Relaxed structures: Hf3SiN

Films of Hf3SiN with (110) faces were cut to different thicknesses. Each has the bulk's composition, and bare surfaces. Indices refer to the conventional cell of the ordered crystal (Cmcm). The in-plane lattice was held at the bulk's, and all atoms relaxed.

Hf3SiN (Cmcm), relaxed in PBEsol:
{"group": "Cmcm", "cell": {"a": 3.362, "b": 10.939, "c": 8.449}, "sites": [["Hf", "4c", 0, 0.0563, 0.75], ["Hf", "8f", 0, 0.3678, 0.5534], ["N", "4a", 0, 0, 0], ["Si", "4c", 0, 0.2546, 0.25]]}

The (110) surface of Hf3SiN (Cmcm), 6.4 Å film, relaxed in r2SCAN:
20
Lattice="8.4635 0 0 0 5.7576 0 0 0 18.5776" pbc="T T F"
Hf 4.626 5.034 6.626
Hf 8.069 5.034 6.626
Si 2.116 3.87 6.654
Hf 6.348 1.522 7.584
N 0.005 0.954 7.757
N 4.227 0.954 7.757
Hf 2.116 0.423 8.055
Si 6.348 4.058 8.341
Hf 0.466 2.916 8.689
Hf 3.765 2.916 8.689
Hf 4.698 0.066 9.889
Hf 7.997 0.066 9.889
Si 2.116 4.681 10.237
Hf 6.348 2.558 10.523
N 4.237 2.028 10.82
N 8.458 2.028 10.82
Hf 2.116 1.46 10.993
Si 6.348 4.869 11.923
Hf 0.395 3.705 11.952
Hf 3.837 3.705 11.952

The (110) surface of Hf3SiN (Cmcm), 6.4 Å film, relaxed in PBEsol:
20
Lattice="8.4492 0 0 0 5.7219 0 0 0 18.5776" pbc="T T F"
Si 2.112 3.832 6.723
Hf 4.648 4.971 6.675
Hf 8.025 4.971 6.675
Hf 6.337 1.53 7.598
N 4.234 0.955 7.762
N 8.44 0.955 7.762
Hf 2.112 0.465 7.992
Si 6.337 4.029 8.412
Hf 0.457 2.889 8.711
Hf 3.767 2.889 8.711
Hf 4.682 0.074 9.866
Hf 7.992 0.074 9.866
Si 2.112 4.656 10.166
Hf 6.337 2.498 10.586
N 0.009 2.007 10.815
N 4.216 2.007 10.815
Hf 2.112 1.433 10.98
Hf 0.424 3.713 11.903
Hf 3.801 3.713 11.903
Si 6.337 4.852 11.855

The (110) surface of Hf3SiN (Cmcm), 9.6 Å film, relaxed in r2SCAN:
30
Lattice="8.4635 0 0 0 5.7576 0 0 0 21.7911" pbc="T T F"
Si 2.116 3.853 6.676
Hf 4.671 4.988 6.657
Hf 8.024 4.988 6.657
Hf 6.348 1.586 7.518
N 4.252 0.972 7.714
N 8.443 0.972 7.714
Hf 2.116 0.456 7.922
Si 6.348 4.018 8.428
Hf 0.461 2.911 8.755
Hf 3.77 2.911 8.755
Hf 4.682 0.101 9.764
Hf 8.013 0.101 9.764
Si 2.116 4.685 10.077
Hf 6.348 2.562 10.707
N 0 1.988 10.896
N 4.232 1.988 10.896
Hf 2.116 1.413 11.085
Si 6.348 5.048 11.714
Hf 0.451 3.874 12.027
Hf 3.781 3.874 12.027
Hf 4.693 1.064 13.036
Hf 8.002 1.064 13.036
Si 2.116 5.715 13.363
Hf 6.348 3.519 13.869
N 0.021 3.003 14.077
N 4.211 3.003 14.077
Hf 2.116 2.389 14.273
Si 6.348 0.122 15.115
Hf 0.439 4.745 15.134
Hf 3.793 4.745 15.134

The (110) surface of Hf3SiN (Cmcm), 9.6 Å film, relaxed in PBEsol:
30
Lattice="8.4492 0 0 0 5.7219 0 0 0 21.7911" pbc="T T F"
Si 2.112 3.814 6.745
Hf 4.672 4.934 6.704
Hf 8.002 4.934 6.704
Hf 6.337 1.584 7.545
N 4.248 0.97 7.729
N 8.425 0.97 7.729
Hf 2.112 0.476 7.923
Si 6.337 4.002 8.483
Hf 0.455 2.882 8.786
Hf 3.769 2.882 8.786
Hf 4.678 0.103 9.773
Hf 7.996 0.103 9.773
Si 2.112 4.656 10.075
Hf 6.337 2.533 10.722
N 0 1.975 10.896
N 4.225 1.975 10.896
Hf 2.112 1.418 11.069
Si 6.337 5.017 11.716
Hf 0.454 3.848 12.018
Hf 3.771 3.848 12.018
Hf 4.68 1.069 13.006
Hf 7.994 1.069 13.006
Si 2.112 5.67 13.308
Hf 6.337 3.475 13.868
N 0.024 2.981 14.062
N 4.201 2.981 14.062
Hf 2.112 2.366 14.246
Si 6.337 0.137 15.046
Hf 0.447 4.738 15.087
Hf 3.777 4.738 15.087

The (110) surface of Hf3SiN (Cmcm), 12.9 Å film, relaxed in r2SCAN:
40
Lattice="8.4635 0 0 0 5.7576 0 0 0 25.0047" pbc="T T F"
Si 2.116 3.865 6.636
Hf 4.671 4.99 6.627
Hf 8.024 4.99 6.627
Hf 6.348 1.58 7.497
N 4.251 0.968 7.708
N 8.444 0.968 7.708
Hf 2.116 0.441 7.911
Si 6.348 4.022 8.406
Hf 0.469 2.91 8.748
Hf 3.763 2.91 8.748
Hf 4.689 0.097 9.751
Hf 8.006 0.097 9.751
Si 2.116 4.667 10.081
Hf 6.348 2.592 10.682
N 4.236 1.996 10.872
N 8.459 1.996 10.872
Hf 2.116 1.42 11.056
Si 6.348 5.037 11.718
Hf 0.45 3.883 12.073
Hf 3.781 3.883 12.073
Hf 4.682 1.086 12.932
Hf 8.013 1.086 12.932
Si 2.116 5.689 13.286
Hf 6.348 3.548 13.949
N 0.004 2.973 14.133
N 4.228 2.973 14.133
Hf 2.116 2.376 14.323
Si 6.348 0.301 14.924
Hf 0.457 4.872 15.253
Hf 3.775 4.872 15.253
Hf 4.7 2.059 16.257
Hf 7.995 2.059 16.257
Si 2.116 0.947 16.599
Hf 6.348 4.528 17.094
N 0.02 4.001 17.297
N 4.212 4.001 17.297
Hf 2.116 3.388 17.508
Si 6.348 1.104 18.369
Hf 0.44 5.736 18.378
Hf 3.792 5.736 18.378

The (110) surface of Hf3SiN (Cmcm), 12.9 Å film, relaxed in PBEsol:
40
Lattice="8.4492 0 0 0 5.7219 0 0 0 25.0047" pbc="T T F"
Si 2.112 3.826 6.72
Hf 4.67 4.939 6.693
Hf 8.004 4.939 6.693
Hf 6.337 1.582 7.539
N 4.246 0.97 7.737
N 8.427 0.97 7.737
Hf 2.112 0.464 7.928
Si 6.337 4.007 8.474
Hf 0.46 2.884 8.792
Hf 3.765 2.884 8.792
Hf 4.681 0.103 9.773
Hf 7.993 0.103 9.773
Si 2.112 4.639 10.095
Hf 6.337 2.56 10.712
N 4.226 1.985 10.887
N 8.448 1.985 10.887
Hf 2.112 1.419 11.064
Si 6.337 5.013 11.726
Hf 0.447 3.852 12.074
Hf 3.778 3.852 12.074
Hf 4.672 1.086 12.931
Hf 8.002 1.086 12.931
Si 2.112 5.647 13.278
Hf 6.337 3.519 13.941
N 0.001 2.953 14.117
N 4.224 2.953 14.117
Hf 2.112 2.378 14.293
Si 6.337 0.299 14.91
Hf 0.457 4.835 15.231
Hf 3.768 4.835 15.231
Hf 4.684 2.054 16.213
Hf 7.989 2.054 16.213
Si 2.112 0.931 16.53
Hf 6.337 4.474 17.077
N 0.022 3.968 17.268
N 4.203 3.968 17.268
Hf 2.112 3.356 17.465
Si 6.337 1.112 18.285
Hf 0.446 5.721 18.311
Hf 3.779 5.721 18.311
